Relaxed structures from a DFT study of an SnS-type monolayer of GeSe; at +2% strain along the zigzag axis with the other axis held

They can include metastable forms, forms that only their symmetry keeps from distorting, and reference structures, such as a clean host or a free molecule. Many lattices were held, and may come from another functional.

A free-standing sheet (2 Ge and 2 Se atoms), relaxed in r2SCAN+rVV10:
4
Lattice="4.6158 0 0 0 3.8478 0 0 0 17" pbc="T T F"
Se 0.21 0 7.224
Ge 2.518 1.924 7.347
Ge 0.21 0 9.653
Se 2.518 1.924 9.776

A free-standing sheet (2 Ge and 2 Se atoms), relaxed in r2SCAN+rVV10:
4
Lattice="4.6158 0 0 0 3.8478 0 0 0 17" pbc="T T F"
Ge 2.812 1.924 7.19
Se 4.531 0 7.318
Se 2.223 1.924 9.641
Ge 0.504 3.847 9.768

A free-standing sheet (2 Ge and 2 Se atoms), relaxed in r2SCAN+rVV10:
4
Lattice="4.6158 0 0 0 3.8478 0 0 0 17" pbc="T T F"
Ge 2.06 1.924 7.2
Se 0.299 0 7.289
Se 2.428 1.924 9.711
Ge 0.668 0 9.8

A free-standing sheet (2 Ge and 2 Se atoms), relaxed in r2SCAN+rVV10:
4
Lattice="4.6158 0 0 0 3.8478 0 0 0 17" pbc="T T F"
Ge 2.518 2.091 7.325
Se 0.21 3.681 7.255
Ge 0.21 0.167 9.675
Se 2.518 1.757 9.745

A free-standing sheet (2 Ge and 2 Se atoms), relaxed in r2SCAN+rVV10 while held at one point of the path of reversal:
4
Lattice="4.6158 0 0 0 3.8478 0 0 0 17" pbc="T T F"
Ge 2.054 1.924 7.172
Se 0.296 0.001 7.275
Se 2.432 1.925 9.683
Ge 0.673 3.847 9.786

A free-standing sheet (2 Ge and 2 Se atoms), relaxed in r2SCAN:
4
Lattice="4.7529 0 0 0 3.828 0 0 0 17" pbc="T T F"
Se 0.216 0 7.223
Ge 2.592 1.914 7.364
Ge 0.216 0 9.636
Se 2.592 1.914 9.777

A free-standing sheet (2 Ge and 2 Se atoms), relaxed in r2SCAN:
4
Lattice="4.7529 0 0 0 3.828 0 0 0 17" pbc="T T F"
Ge 2.923 1.914 7.175
Se 4.639 0 7.343
Se 2.263 1.914 9.616
Ge 0.546 0 9.783

A free-standing sheet (2 Ge and 2 Se atoms), relaxed in r2SCAN:
4
Lattice="4.7529 0 0 0 3.828 0 0 0 17" pbc="T T F"
Ge 2.064 1.914 7.168
Se 0.315 0 7.32
Se 2.493 1.914 9.68
Ge 0.744 0 9.832

A free-standing sheet (2 Ge and 2 Se atoms), relaxed in r2SCAN:
4
Lattice="4.7529 0 0 0 3.828 0 0 0 17" pbc="T T F"
Ge 2.592 2.106 7.335
Se 0.216 3.636 7.266
Ge 0.216 0.192 9.665
Se 2.592 1.722 9.734

A free-standing sheet (2 Ge and 2 Se atoms), relaxed in r2SCAN while held at one point of the path of reversal:
4
Lattice="4.7529 0 0 0 3.828 0 0 0 17" pbc="T T F"
Ge 2.071 1.914 7.154
Se 0.32 0 7.291
Se 2.488 1.914 9.668
Ge 0.737 0.001 9.804

A free-standing sheet (2 Ge and 2 Se atoms), relaxed in PBEsol:
4
Lattice="4.0706 0 0 0 4.0222 0 0 0 17" pbc="T T F"
Se 0.055 0 7.209
Ge 2.351 2.01 7.348
Ge 0.315 0 9.694
Se 2.09 2.011 9.833

A free-standing sheet (2 Ge and 2 Se atoms), relaxed in PBEsol:
4
Lattice="4.0706 0 0 0 4.0222 0 0 0 17" pbc="T T F"
Se 0.185 0 7.172
Ge 2.22 2.011 7.348
Ge 0.185 0 9.652
Se 2.22 2.011 9.828

A free-standing sheet (2 Ge and 2 Se atoms), relaxed in PBEsol:
4
Lattice="4.0706 0 0 0 4.0222 0 0 0 17" pbc="T T F"
Se 0.185 3.904 7.185
Ge 2.22 2.129 7.333
Ge 0.185 0.118 9.667
Se 2.22 1.893 9.815

A free-standing sheet (2 Ge and 2 Se atoms), relaxed in PBEsol while held at one point of the path of reversal:
4
Lattice="4.0706 0 0 0 4.0222 0 0 0 17" pbc="T T F"
Se 0.185 3.903 7.207
Ge 2.221 2.129 7.352
Ge 0.184 0.119 9.69
Se 2.22 1.893 9.835

A free-standing sheet (2 Ge and 2 Se atoms), relaxed in LDA:
4
Lattice="4.0258 0 0 0 3.9909 0 0 0 17" pbc="T T F"
Se 0.06 0 7.217
Ge 2.32 1.994 7.35
Ge 0.306 0 9.691
Se 2.072 1.996 9.825

A free-standing sheet (2 Ge and 2 Se atoms), relaxed in LDA:
4
Lattice="4.0258 0 0 0 3.9909 0 0 0 17" pbc="T T F"
Se 0.183 0 7.182
Ge 2.196 1.995 7.348
Ge 0.183 0 9.652
Se 2.196 1.995 9.818

A free-standing sheet (2 Ge and 2 Se atoms), relaxed in LDA:
4
Lattice="4.0258 0 0 0 3.9909 0 0 0 17" pbc="T T F"
Se 0.183 3.876 7.194
Ge 2.196 2.11 7.333
Ge 0.183 0.115 9.667
Se 2.196 1.881 9.806

A free-standing sheet (2 Ge and 2 Se atoms), relaxed in LDA while held at one point of the path of reversal:
4
Lattice="4.0258 0 0 0 3.9909 0 0 0 17" pbc="T T F"
Se 0.183 3.876 7.215
Ge 2.197 2.11 7.353
Ge 0.182 0.115 9.688
Se 2.196 1.881 9.826
